Relaxed crystal structures

HfZr2N4 (Pnma), relaxed in r2SCANh:
{"group": "Pnma", "cell": {"a": 9.523, "b": 3.15, "c": 11.13}, "sites": [["Zr", "4c", 0.7468, 0.25, 0.6514], ["Zr", "4c", 0.4154, 0.25, 0.1104], ["Hf", "4c", 0.4262, 0.25, 0.615], ["N", "4c", 0.2047, 0.25, 0.1968], ["N", "4c", 0.1396, 0.25, 0.4644], ["N", "4c", 0.5416, 0.25, 0.778], ["N", "4c", 0.4143, 0.25, 0.4214]]}
